Relaxed crystal structures

Pt4Ag5 (I4/mmm), relaxed in r2SCAN:
{"group": "I4/mmm", "cell": {"a": 8.485, "c": 4.054}, "sites": [["Pt", "8h", 0.3328, 0.3328, 0], ["Ag", "2a", 0, 0, 0], ["Ag", "8i", 0.3315, 0, 0]]}

Pt4Au5 (I4/mmm), relaxed in r2SCAN:
{"group": "I4/mmm", "cell": {"a": 8.604, "c": 3.999}, "sites": [["Pt", "8h", 0.3326, 0.3326, 0], ["Au", "2a", 0, 0, 0], ["Au", "8i", 0.3309, 0, 0]]}

Pt4Ag5 (I4/mmm), relaxed in r2SCAN:
{"group": "I4/mmm", "cell": {"a": 8.558, "c": 3.997}, "sites": [["Pt", "8i", 0.3407, 0, 0], ["Ag", "2a", 0, 0, 0], ["Ag", "8h", 0.3326, 0.3326, 0]]}
